Relaxed structures from a DFT study of Al(C2H5)2(CH3O) adsorbed on Al-terminated Al3Ta(110)

They can include metastable forms and reference structures, such as a clean host or a free molecule. Learned potentials proposed many of the starting structures, and made any amorphous part.

A slab (Al67C5H13OTa18), relaxed in rev-vdW-DF2 with the first 48 atoms held:
104
Lattice="10.8783 0 0 -2.7196 12.8247 0 0 0 25" pbc="T T F"
Al 1.36 2.138 6
Al 4.079 2.138 6
Al 6.799 2.138 6
Al 9.518 2.138 6
Al -1.36 6.412 6
Al 1.36 6.412 6
Al 4.079 6.412 6
Al 6.799 6.412 6
Al -1.36 10.687 6
Al 1.36 10.687 6
Al 4.079 10.687 6
Al 6.799 10.687 6
Al 0 0 7.36
Ta 2.72 0 7.36
Al 5.439 0 7.36
Ta 8.159 0 7.36
Ta 0 4.275 7.36
Al 2.72 4.275 7.36
Ta 5.439 4.275 7.36
Al 8.159 4.275 7.36
Al 0 8.55 7.36
Ta 2.72 8.55 7.36
Al 5.439 8.55 7.36
Ta 8.159 8.55 7.36
Al 1.36 2.138 8.72
Al 4.079 2.138 8.72
Al 6.799 2.138 8.72
Al 9.518 2.138 8.72
Al -1.36 6.412 8.72
Al 1.36 6.412 8.72
Al 4.079 6.412 8.72
Al 6.799 6.412 8.72
Al -1.36 10.687 8.72
Al 1.36 10.687 8.72
Al 4.079 10.687 8.72
Al 6.799 10.687 8.72
Ta 0 0 10.079
Al 2.72 0 10.079
Ta 5.439 0 10.079
Al 8.159 0 10.079
Al 0 4.275 10.079
Ta 2.72 4.275 10.079
Al 5.439 4.275 10.079
Ta 8.159 4.275 10.079
Ta 0 8.55 10.079
Al 2.72 8.55 10.079
Ta 5.439 8.55 10.079
Al 8.159 8.55 10.079
Al 1.366 2.135 11.401
Al 4.08 2.14 11.443
Al 6.799 2.139 11.377
Al 9.522 2.134 11.405
Al -1.354 6.419 11.409
Al 1.367 6.418 11.386
Al 6.797 6.41 11.387
Al -1.362 10.693 11.413
Al 1.358 10.691 11.419
Al 4.077 10.679 11.418
Al 6.797 10.684 11.411
Al 4.082 6.409 11.474
Ta 2.713 0.017 12.803
Ta 0.012 4.279 12.775
Ta 5.475 4.267 12.808
Ta 2.705 8.534 12.783
Ta 8.156 8.557 12.786
Ta 5.436 12.819 12.787
Al 5.428 0.011 13.033
Al 2.738 4.292 12.983
Al 8.198 4.282 12.955
Al 5.42 8.516 13.045
Al -0.011 8.572 12.993
Al 8.152 12.815 12.994
Al 1.327 2.129 14.017
Al 6.848 2.127 13.961
Al 9.532 2.133 14.039
Al -1.355 6.416 14.05
Al 1.323 6.436 13.99
Al 6.841 6.423 13.988
Al 6.79 10.682 14.049
Al -1.355 10.701 14.054
Al 1.364 10.68 14.059
Al 4.067 10.673 14.055
Al 4.029 2.133 14.175
Al 4.047 6.418 14.304
Al 5.439 4.239 15.533
O 4.289 2.811 15.932
H 8.556 4.032 16.31
C 3.864 6.306 16.372
H 2.765 6.303 16.503
H 4.039 8.474 16.552
H 5.554 7.618 16.874
H 4.178 5.43 16.976
C 4.462 7.567 17.015
H 3.282 1.417 17.098
C 3.57 2.478 17.132
C 6.591 4.567 17.125
H 7.748 2.694 17.15
H 2.662 3.096 17.214
C 7.912 3.785 17.172
H 6.807 5.649 17.188
H 4.215 2.653 18.005
H 5.994 4.345 18.03
H 8.496 4.006 18.081
H 4.264 7.622 18.098

A slab (Al67C5H13OTa18), relaxed in rev-vdW-DF2 with the first 48 atoms held:
104
Lattice="10.8783 0 0 -2.7196 12.8247 0 0 0 25" pbc="T T F"
Al 1.36 2.138 6
Al 4.079 2.138 6
Al 6.799 2.138 6
Al 9.518 2.138 6
Al -1.36 6.412 6
Al 1.36 6.412 6
Al 4.079 6.412 6
Al 6.799 6.412 6
Al -1.36 10.687 6
Al 1.36 10.687 6
Al 4.079 10.687 6
Al 6.799 10.687 6
Al 0 0 7.36
Ta 2.72 0 7.36
Al 5.439 0 7.36
Ta 8.159 0 7.36
Ta 0 4.275 7.36
Al 2.72 4.275 7.36
Ta 5.439 4.275 7.36
Al 8.159 4.275 7.36
Al 0 8.55 7.36
Ta 2.72 8.55 7.36
Al 5.439 8.55 7.36
Ta 8.159 8.55 7.36
Al 1.36 2.138 8.72
Al 4.079 2.138 8.72
Al 6.799 2.138 8.72
Al 9.518 2.138 8.72
Al -1.36 6.412 8.72
Al 1.36 6.412 8.72
Al 4.079 6.412 8.72
Al 6.799 6.412 8.72
Al -1.36 10.687 8.72
Al 1.36 10.687 8.72
Al 4.079 10.687 8.72
Al 6.799 10.687 8.72
Ta 0 0 10.079
Al 2.72 0 10.079
Ta 5.439 0 10.079
Al 8.159 0 10.079
Al 0 4.275 10.079
Ta 2.72 4.275 10.079
Al 5.439 4.275 10.079
Ta 8.159 4.275 10.079
Ta 0 8.55 10.079
Al 2.72 8.55 10.079
Ta 5.439 8.55 10.079
Al 8.159 8.55 10.079
Al 1.359 2.139 11.377
Al 4.083 2.134 11.405
Al 6.806 2.135 11.402
Al 9.519 2.14 11.443
Al 1.358 6.41 11.387
Al 4.085 6.419 11.409
Al 6.806 6.418 11.386
Al -1.362 10.679 11.417
Al 1.358 10.684 11.411
Al 4.077 10.693 11.413
Al 6.798 10.691 11.419
Al -1.357 6.409 11.474
Ta 8.152 0.017 12.803
Ta 0.036 4.267 12.808
Ta 5.451 4.279 12.776
Ta 8.144 8.534 12.782
Ta 2.717 8.557 12.786
Ta -0.003 12.819 12.787
Al 10.867 0.01 13.033
Al 2.76 4.281 12.955
Al 8.178 4.293 12.984
Al -0.019 8.516 13.043
Al 5.428 8.572 12.993
Al 2.713 12.815 12.994
Al 1.409 2.126 13.96
Al 4.093 2.133 14.038
Al 6.766 2.129 14.017
Al 1.402 6.423 13.987
Al 6.763 6.437 13.991
Al 1.351 10.682 14.048
Al 4.084 6.416 14.05
Al -1.372 10.673 14.054
Al 4.084 10.7 14.054
Al 6.803 10.68 14.059
Al 9.468 2.132 14.175
Al 9.485 6.421 14.305
Al 0.004 4.234 15.532
O 9.73 2.81 15.932
H 3.113 3.992 16.325
C 9.311 6.324 16.373
H 8.213 6.339 16.51
H -1.357 8.489 16.549
H 0.146 7.61 16.864
H 9.615 5.442 16.974
C -0.946 7.575 17.011
H 8.745 1.411 17.112
C 9.008 2.479 17.131
C 1.153 4.562 17.126
H 2.279 2.671 17.166
H 8.084 3.077 17.194
C 2.461 3.758 17.184
H 1.387 5.641 17.181
H 9.64 2.684 18.006
H 0.548 4.357 18.03
H 3.042 3.974 18.097
H -1.138 7.636 18.096

A slab (Al67C5H13OTa18), relaxed in rev-vdW-DF2 with the first 48 atoms held:
104
Lattice="10.8783 0 0 -2.7196 12.8247 0 0 0 25" pbc="T T F"
Al 1.36 2.138 6
Al 4.079 2.138 6
Al 6.799 2.138 6
Al 9.518 2.138 6
Al -1.36 6.412 6
Al 1.36 6.412 6
Al 4.079 6.412 6
Al 6.799 6.412 6
Al -1.36 10.687 6
Al 1.36 10.687 6
Al 4.079 10.687 6
Al 6.799 10.687 6
Al 0 0 7.36
Ta 2.72 0 7.36
Al 5.439 0 7.36
Ta 8.159 0 7.36
Ta 0 4.275 7.36
Al 2.72 4.275 7.36
Ta 5.439 4.275 7.36
Al 8.159 4.275 7.36
Al 0 8.55 7.36
Ta 2.72 8.55 7.36
Al 5.439 8.55 7.36
Ta 8.159 8.55 7.36
Al 1.36 2.138 8.72
Al 4.079 2.138 8.72
Al 6.799 2.138 8.72
Al 9.518 2.138 8.72
Al -1.36 6.412 8.72
Al 1.36 6.412 8.72
Al 4.079 6.412 8.72
Al 6.799 6.412 8.72
Al -1.36 10.687 8.72
Al 1.36 10.687 8.72
Al 4.079 10.687 8.72
Al 6.799 10.687 8.72
Ta 0 0 10.079
Al 2.72 0 10.079
Ta 5.439 0 10.079
Al 8.159 0 10.079
Al 0 4.275 10.079
Ta 2.72 4.275 10.079
Al 5.439 4.275 10.079
Ta 8.159 4.275 10.079
Ta 0 8.55 10.079
Al 2.72 8.55 10.079
Ta 5.439 8.55 10.079
Al 8.159 8.55 10.079
Al 1.358 2.135 11.416
Al 4.08 2.144 11.412
Al 6.798 2.142 11.412
Al 9.52 2.133 11.418
Al -1.359 6.415 11.4
Al 1.359 6.408 11.416
Al 4.08 6.41 11.414
Al 6.797 6.416 11.402
Al -1.364 10.681 11.422
Al 1.357 10.691 11.388
Al 4.082 10.694 11.379
Al 6.802 10.681 11.447
Ta 0 4.271 12.793
Ta 5.438 4.275 12.79
Ta 2.718 8.548 12.773
Ta 8.158 8.564 12.843
Ta 0.008 12.815 12.788
Ta 5.431 12.815 12.774
Al 5.441 0.029 12.977
Al 2.719 4.273 13.011
Al 8.159 4.263 13.023
Al 0.011 8.563 12.969
Al 5.429 8.577 12.996
Al 8.156 12.772 13.032
Al -1.347 6.41 14.016
Al 6.778 6.401 14.017
Al 1.415 10.707 13.993
Al 4.046 10.709 13.979
Al 1.358 2.126 14.052
Al 4.077 2.131 14.051
Al 6.805 2.127 14.051
Al 9.517 2.121 14.055
Al 1.366 6.413 14.053
Al 4.074 6.416 14.053
Al -1.255 10.707 14.124
Al 6.716 10.725 14.211
Al 8.082 8.948 15.627
O -1.348 10.106 15.901
H 6.6 11.791 16.321
C 6.62 10.682 16.358
H 4.426 10.617 16.459
H 9.077 6.062 16.6
H 5.194 9.073 16.852
H 0.239 10.968 16.921
C 5.305 10.164 16.955
H 7.424 10.505 17.094
C -0.815 10.697 17.092
H 6.913 7.247 17.184
C 7.874 7.792 17.234
C 9.02 6.79 17.432
H -1.374 11.607 17.361
H -0.874 7.286 17.484
H -0.873 9.971 17.916
H 5.211 10.411 18.026
H 7.792 8.442 18.125
H 8.904 6.19 18.35

A slab (Al67C5H13OTa18), relaxed in rev-vdW-DF2 with the first 48 atoms held:
104
Lattice="10.8783 0 0 -2.7196 12.8247 0 0 0 25" pbc="T T F"
Al 1.36 2.138 6
Al 4.079 2.138 6
Al 6.799 2.138 6
Al 9.518 2.138 6
Al -1.36 6.412 6
Al 1.36 6.412 6
Al 4.079 6.412 6
Al 6.799 6.412 6
Al -1.36 10.687 6
Al 1.36 10.687 6
Al 4.079 10.687 6
Al 6.799 10.687 6
Al 0 0 7.36
Ta 2.72 0 7.36
Al 5.439 0 7.36
Ta 8.159 0 7.36
Ta 0 4.275 7.36
Al 2.72 4.275 7.36
Ta 5.439 4.275 7.36
Al 8.159 4.275 7.36
Al 0 8.55 7.36
Ta 2.72 8.55 7.36
Al 5.439 8.55 7.36
Ta 8.159 8.55 7.36
Al 1.36 2.138 8.72
Al 4.079 2.138 8.72
Al 6.799 2.138 8.72
Al 9.518 2.138 8.72
Al -1.36 6.412 8.72
Al 1.36 6.412 8.72
Al 4.079 6.412 8.72
Al 6.799 6.412 8.72
Al -1.36 10.687 8.72
Al 1.36 10.687 8.72
Al 4.079 10.687 8.72
Al 6.799 10.687 8.72
Ta 0 0 10.079
Al 2.72 0 10.079
Ta 5.439 0 10.079
Al 8.159 0 10.079
Al 0 4.275 10.079
Ta 2.72 4.275 10.079
Al 5.439 4.275 10.079
Ta 8.159 4.275 10.079
Ta 0 8.55 10.079
Al 2.72 8.55 10.079
Ta 5.439 8.55 10.079
Al 8.159 8.55 10.079
Al 1.361 2.133 11.44
Al 4.078 2.136 11.382
Al 6.804 2.142 11.408
Al 9.527 2.139 11.399
Al -1.361 6.418 11.417
Al 1.358 6.409 11.419
Al 4.077 6.41 11.412
Al 6.797 6.416 11.412
Al 1.359 10.691 11.382
Al 4.084 10.683 11.404
Al 6.805 10.681 11.39
Al -1.357 10.69 11.483
Ta 2.758 0.008 12.816
Ta -0.006 4.261 12.802
Ta 5.436 4.282 12.785
Ta 2.715 8.549 12.785
Ta 8.144 8.56 12.776
Ta 5.453 12.822 12.776
Al 2.708 4.263 13.026
Al 8.151 4.291 12.998
Al 5.429 8.533 12.988
Al -0.02 8.58 13.041
Al -2.698 12.799 12.996
Al 2.763 12.82 12.952
Al 6.811 2.141 14.049
Al 9.477 2.147 14.01
Al 4.137 2.159 13.968
Al 6.805 6.43 14.05
Al 1.398 10.681 13.978
Al 4.091 10.681 14.037
Al 6.771 10.663 13.999
Al 1.349 6.411 14.057
Al 4.073 6.411 14.053
Al 9.514 6.421 14.056
Al 1.297 2.151 14.166
Al -1.394 10.661 14.33
Al 2.767 0.12 15.536
O 1.519 1.471 15.915
H 3.164 12.768 16.349
C -1.451 10.664 16.391
H -0.579 8.672 16.582
H 8.392 10.323 16.582
H 0.586 9.974 16.848
H 2.557 11.211 16.939
H -1.409 11.634 16.93
C -0.462 9.677 17.022
C 0.812 1.805 17.119
H 0.498 2.858 17.076
C 2.562 12.294 17.143
C 3.863 0.047 17.198
H -0.081 1.166 17.221
H 3.923 1.112 17.501
H 1.471 1.655 17.985
H 0.566 12.376 17.999
H -0.594 9.579 18.113
H 3.107 12.438 18.091

A slab (Al67C5H13OTa18), relaxed in rev-vdW-DF2 with the first 48 atoms held:
104
Lattice="10.8783 0 0 -2.7196 12.8247 0 0 0 25" pbc="T T F"
Al 1.36 2.138 6
Al 4.079 2.138 6
Al 6.799 2.138 6
Al 9.518 2.138 6
Al -1.36 6.412 6
Al 1.36 6.412 6
Al 4.079 6.412 6
Al 6.799 6.412 6
Al -1.36 10.687 6
Al 1.36 10.687 6
Al 4.079 10.687 6
Al 6.799 10.687 6
Al 0 0 7.36
Ta 2.72 0 7.36
Al 5.439 0 7.36
Ta 8.159 0 7.36
Ta 0 4.275 7.36
Al 2.72 4.275 7.36
Ta 5.439 4.275 7.36
Al 8.159 4.275 7.36
Al 0 8.55 7.36
Ta 2.72 8.55 7.36
Al 5.439 8.55 7.36
Ta 8.159 8.55 7.36
Al 1.36 2.138 8.72
Al 4.079 2.138 8.72
Al 6.799 2.138 8.72
Al 9.518 2.138 8.72
Al -1.36 6.412 8.72
Al 1.36 6.412 8.72
Al 4.079 6.412 8.72
Al 6.799 6.412 8.72
Al -1.36 10.687 8.72
Al 1.36 10.687 8.72
Al 4.079 10.687 8.72
Al 6.799 10.687 8.72
Ta 0 0 10.079
Al 2.72 0 10.079
Ta 5.439 0 10.079
Al 8.159 0 10.079
Al 0 4.275 10.079
Ta 2.72 4.275 10.079
Al 5.439 4.275 10.079
Ta 8.159 4.275 10.079
Ta 0 8.55 10.079
Al 2.72 8.55 10.079
Ta 5.439 8.55 10.079
Al 8.159 8.55 10.079
Al 1.36 2.141 11.41
Al 4.081 2.145 11.416
Al 6.801 2.135 11.417
Al 9.521 2.133 11.412
Al 1.362 6.415 11.382
Al 6.792 6.407 11.393
Al 9.514 6.407 11.409
Al -1.364 10.69 11.408
Al 1.361 10.685 11.373
Al 4.078 10.684 11.438
Al 6.791 10.688 11.403
Al 4.077 6.415 11.488
Ta 2.721 0.011 12.786
Ta 0.002 4.271 12.785
Ta 5.458 4.282 12.768
Ta 8.144 8.545 12.778
Ta 2.684 8.558 12.826
Ta 5.447 12.812 12.795
Al 0.006 0.011 12.995
Al 5.45 -0.001 13.021
Al 2.739 4.302 13.015
Al 8.169 4.257 12.995
Al -0.044 8.542 12.956
Al 5.418 8.523 13.02
Al 1.366 2.145 14.048
Al 1.317 6.402 13.98
Al 6.823 6.386 14.005
Al -1.379 10.693 14.045
Al 1.297 10.715 13.95
Al 6.831 10.698 14.02
Al 6.797 2.146 14.055
Al 9.515 2.127 14.052
Al 4.093 2.155 14.055
Al 9.506 6.407 14.05
Al 4.14 10.723 14.159
Al 4.099 6.338 14.345
Al 2.662 8.705 15.519
O 3.817 10.126 15.926
H 4.312 5 16.414
C 4.132 6.092 16.376
H 6.238 6.602 16.72
H -0.125 9.569 16.802
H 3.16 6.239 16.874
C 5.241 6.816 17.149
H 1.106 7.393 17.101
H 5.129 7.912 17.123
C 1.655 8.347 17.192
H 5.409 10.552 17.203
C 4.316 10.675 17.157
H 4.072 11.747 17.208
C 0.672 9.473 17.558
H 1.168 10.457 17.624
H 2.375 8.189 18.017
H 3.852 10.152 18.003
H 5.282 6.514 18.209
H 0.178 9.295 18.527
